Relaxed structures: SrPbTeO6

One point defect at a time was put into SrPbTeO6: O vacancy; O interstitial; Te interstitial. The perfect cell has 27 atoms. Its lattice was held, and the atoms relaxed.

SrPbTeO6 (P312), relaxed in HSE06:
{"group": "P312", "cell": {"a": 5.438, "c": 5.342}, "sites": [["O", "6l", 0.3877, 0.0313, 0.7066], ["Pb", "1d", "1/3", "2/3", 0.5], ["Sr", "1a", 0, 0, 0], ["Te", "1f", "2/3", "1/3", 0.5]]}

A neutral O vacancy in SrPbTeO6 (P312), 27-atom cell, relaxed in HSE06:
26
Lattice="5.4376 0 5.3417 -2.7188 4.7091 5.3417 -2.7188 -4.7091 5.3417" pbc="T T T"
O -1.067 1.528 3.63
O -0.782 -1.831 3.812
Sr -2.622 4.6 5.406
Sr -0.133 0.351 5.528
O -1.555 -2.946 6.742
O 0.947 -1.545 6.776
O 3.313 0.176 6.823
O -2.106 0.053 6.873
O -1.805 2.76 6.939
O 1.035 1.848 7.087
Te 0.112 -2.921 7.668
Pb -2.774 -1.624 7.975
Pb 2.862 -1.52 8.044
Te -2.691 1.505 8.035
Te 2.655 1.587 8.012
Pb -0.101 3.313 8.522
O 1.546 -3.005 8.94
O -0.916 -2.128 9.073
O -3.481 0.068 9.084
O 2.045 0.108 9.127
O -1.158 1.385 9.131
O 2.034 2.831 9.273
Sr 0.013 -0.092 10.705
O -2.073 0.262 12.142
O 0.848 -1.856 12.22
O 1.12 1.653 12.295

A neutral O vacancy in SrPbTeO6 (P312), 27-atom cell, relaxed in PBEsol:
26
Lattice="5.4632 0 5.2956 -2.7316 4.7312 5.2956 -2.7316 -4.7312 5.2956" pbc="T T T"
O -1.085 1.527 3.627
O -0.777 -1.815 3.807
Sr -2.662 4.633 5.354
Sr -0.119 0.318 5.472
O -1.568 -3.003 6.69
O 0.944 -1.569 6.72
O 3.313 0.176 6.718
O -2.108 0.057 6.785
O -1.806 2.79 6.847
O 1.027 1.869 6.982
Te 0.116 -2.972 7.63
Pb -2.777 -1.63 7.926
Te 2.66 1.602 7.93
Pb 2.865 -1.528 7.978
Te -2.699 1.523 7.964
Pb -0.101 3.344 8.416
O 1.567 -3.051 8.918
O -0.91 -2.125 9.047
O -3.501 0.082 9.04
O 2.034 0.119 9.07
O -1.148 1.408 9.07
O 2.023 2.861 9.202
Sr 0.019 -0.084 10.61
O -2.05 0.245 12.007
O 0.863 -1.857 12.084
O 1.125 1.662 12.158

A neutral O vacancy in SrPbTeO6 (P312), 27-atom cell, relaxed in r2SCAN:
26
Lattice="5.4603 0 5.3178 -2.7302 4.7288 5.3178 -2.7302 -4.7288 5.3178" pbc="T T T"
O -1.078 1.52 3.615
O -0.771 -1.827 3.807
Sr -2.653 4.64 5.381
Sr -0.109 0.333 5.49
O -1.557 -2.967 6.712
O 0.948 -1.57 6.75
O -2.114 0.058 6.818
O 3.304 0.18 6.761
O -1.802 2.783 6.893
O 1.031 1.871 7.04
Te 0.113 -2.954 7.654
Pb -2.782 -1.626 7.95
Pb 2.871 -1.526 8.013
Te -2.697 1.518 7.989
Te 2.66 1.599 7.968
Pb -0.103 3.333 8.496
O 1.559 -3.037 8.933
O -0.916 -2.137 9.068
O -3.503 0.084 9.053
O 2.041 0.117 9.096
O -1.158 1.386 9.091
O 2.044 2.85 9.237
Sr 0.011 -0.097 10.657
O 0.856 -1.864 12.147
O -2.076 0.247 12.087
O 1.128 1.667 12.218

A neutral O interstitial in SrPbTeO6 (P312), 27-atom cell, relaxed in HSE06:
28
Lattice="5.4376 0 5.3417 -2.7188 4.7091 5.3417 -2.7188 -4.7091 5.3417" pbc="T T T"
O -0.775 -1.508 3.515
O 2.081 0.185 3.739
O -1.129 1.557 3.67
Sr 5.358 0.002 5.342
Sr 0.032 0.062 5.318
O -1.701 2.9 6.726
O 0.907 -1.792 6.834
O 3.32 0.221 6.774
O 1.149 1.775 6.843
O -1.518 -3.034 6.864
O -2.092 0.172 6.983
Pb 2.724 -1.49 7.942
Te -2.688 1.76 7.866
Te 0.074 -3.102 7.975
Pb -2.672 -1.645 7.992
Te 2.719 1.609 7.955
Pb 0.051 3.207 7.971
O 1.966 0.195 9.028
O -1.17 1.781 9.045
O 1.652 -2.958 9.074
O -0.793 -1.819 9.068
O -3.744 0.671 9.133
O 1.863 2.904 9.092
O -3.037 -0.417 9.698
Sr -0.047 0.045 10.601
O 1.181 1.834 12.105
O 0.909 -1.744 12.259
O -1.9 0.2 12.267

A neutral O interstitial in SrPbTeO6 (P312), 27-atom cell, relaxed in PBEsol:
28
Lattice="5.4632 0 5.2956 -2.7316 4.7312 5.2956 -2.7316 -4.7312 5.2956" pbc="T T T"
O -0.759 -1.494 3.49
O 2.079 0.189 3.744
O -1.136 1.545 3.663
Sr 5.378 0.001 5.305
Sr 0.029 0.061 5.283
O -1.695 2.909 6.62
O 0.909 -1.797 6.748
O 3.326 0.221 6.676
O -1.524 -3.059 6.775
O 1.146 1.784 6.754
O -2.09 0.167 6.879
Te -2.693 1.769 7.78
Te 0.076 -3.114 7.913
Pb -2.686 -1.659 7.924
Pb 2.74 -1.499 7.875
Te 2.726 1.616 7.886
Pb 0.051 3.224 7.911
O 1.666 -2.978 9.035
O -0.792 -1.817 9.025
O 1.961 0.194 8.977
O -1.169 1.775 8.994
O -3.777 0.678 9.068
O 1.874 2.919 9.052
O -3.058 -0.407 9.646
Sr -0.039 0.049 10.512
O 1.182 1.838 11.962
O 0.901 -1.741 12.126
O -1.895 0.203 12.143

A neutral O interstitial in SrPbTeO6 (P312), 27-atom cell, relaxed in r2SCAN:
28
Lattice="5.4603 0 5.3178 -2.7302 4.7288 5.3178 -2.7302 -4.7288 5.3178" pbc="T T T"
O -0.758 -1.503 3.492
O 2.082 0.191 3.746
O -1.138 1.553 3.665
Sr 5.38 0.002 5.327
Sr 0.028 0.062 5.306
O 3.324 0.225 6.723
O -1.694 2.899 6.665
O -1.519 -3.054 6.82
O 0.909 -1.801 6.794
O 1.152 1.787 6.798
O -2.094 0.169 6.924
Te -2.695 1.765 7.813
Te 0.075 -3.114 7.947
Pb 2.739 -1.497 7.91
Te 2.727 1.617 7.919
Pb 0.05 3.222 7.947
Pb -2.685 -1.653 7.962
O -0.794 -1.824 9.048
O 1.967 0.198 9.002
O -1.181 1.775 9.018
O 1.658 -2.97 9.06
O -3.785 0.667 9.064
O 1.876 2.914 9.074
O -3.051 -0.405 9.68
Sr -0.042 0.049 10.559
O 1.189 1.846 12.022
O 0.905 -1.747 12.191
O -1.897 0.205 12.214

A neutral Te interstitial in SrPbTeO6 (P312), 27-atom cell, relaxed in HSE06:
28
Lattice="5.4376 0 5.3417 -2.7188 4.7091 5.3417 -2.7188 -4.7091 5.3417" pbc="T T T"
O -0.853 -1.67 3.716
O -1.239 1.387 3.709
O 2.102 0.165 3.817
Sr 0.161 -0.15 5.342
Sr 5.229 -0.064 5.341
O -1.442 -3.209 6.826
O 0.986 -1.953 6.819
Te -2.718 -1.568 6.84
O 3.253 0.121 6.818
O -1.931 0.359 6.83
O 1.035 1.633 6.938
O -1.823 2.997 6.94
Te 0.086 -3.167 8.006
Te 2.651 1.508 8.005
Te -2.737 1.659 8.008
Pb 0 3.14 8.036
Pb 2.719 -1.57 8.056
O 1.698 -3.136 9.057
O -0.584 -1.765 9.05
O 1.871 0.096 9.055
O -3.615 0.378 9.054
O -1.193 1.742 9.162
O 1.81 2.806 9.158
Pb -2.72 -1.571 9.806
Sr 0.049 0.212 10.683
O 0.658 -1.859 12.165
O 1.2 1.827 12.162
O -1.933 0.081 12.28

A neutral Te interstitial in SrPbTeO6 (P312), 27-atom cell, relaxed in PBEsol:
28
Lattice="5.4632 0 5.2956 -2.7316 4.7312 5.2956 -2.7316 -4.7312 5.2956" pbc="T T T"
O -0.847 -1.678 3.718
O -1.212 1.374 3.677
O 2.096 0.177 3.822
Sr 0.155 -0.141 5.31
Sr 5.264 -0.063 5.31
O -1.448 -3.234 6.72
O 0.999 -1.967 6.727
O 3.26 0.118 6.726
O -1.936 0.365 6.722
Te -2.732 -1.577 6.767
O 1.032 1.645 6.855
O -1.824 3.015 6.855
Te 0.081 -3.176 7.937
Te 2.672 1.517 7.936
Te -2.753 1.659 7.937
Pb 2.732 -1.577 8.001
Pb 0 3.154 7.996
O 1.702 -3.159 9.013
O -0.584 -1.737 8.973
O 1.876 0.105 9.013
O -3.666 0.363 8.974
O -1.201 1.728 9.119
O 1.837 2.828 9.117
Pb -2.732 -1.578 9.749
Sr 0.045 0.204 10.605
O 0.653 -1.861 12.016
O 1.204 1.848 12.023
O -1.941 0.072 12.15

A neutral Te interstitial in SrPbTeO6 (P312), 27-atom cell, relaxed in r2SCAN:
28
Lattice="5.4603 0 5.3178 -2.7302 4.7288 5.3178 -2.7302 -4.7288 5.3178" pbc="T T T"
O -0.848 -1.676 3.713
O -1.232 1.377 3.69
O 2.103 0.179 3.822
Sr 0.159 -0.14 5.33
Sr 5.26 -0.067 5.329
O -1.444 -3.231 6.773
O 0.995 -1.972 6.768
Te -2.73 -1.576 6.785
O 3.254 0.123 6.767
O -1.937 0.367 6.775
O 1.037 1.644 6.901
O -1.825 3.01 6.902
Te 0.086 -3.177 7.97
Pb 2.73 -1.577 8.028
Te 2.665 1.514 7.97
Te -2.751 1.664 7.971
Pb 0 3.153 8.026
O 1.703 -3.157 9.031
O -0.578 -1.755 9.008
O 1.875 0.103 9.031
O -3.65 0.378 9.01
O -1.206 1.734 9.142
O 1.834 2.818 9.14
Pb -2.731 -1.577 9.768
Sr 0.041 0.207 10.647
O 0.653 -1.864 12.09
O 1.21 1.847 12.086
O -1.942 0.076 12.219
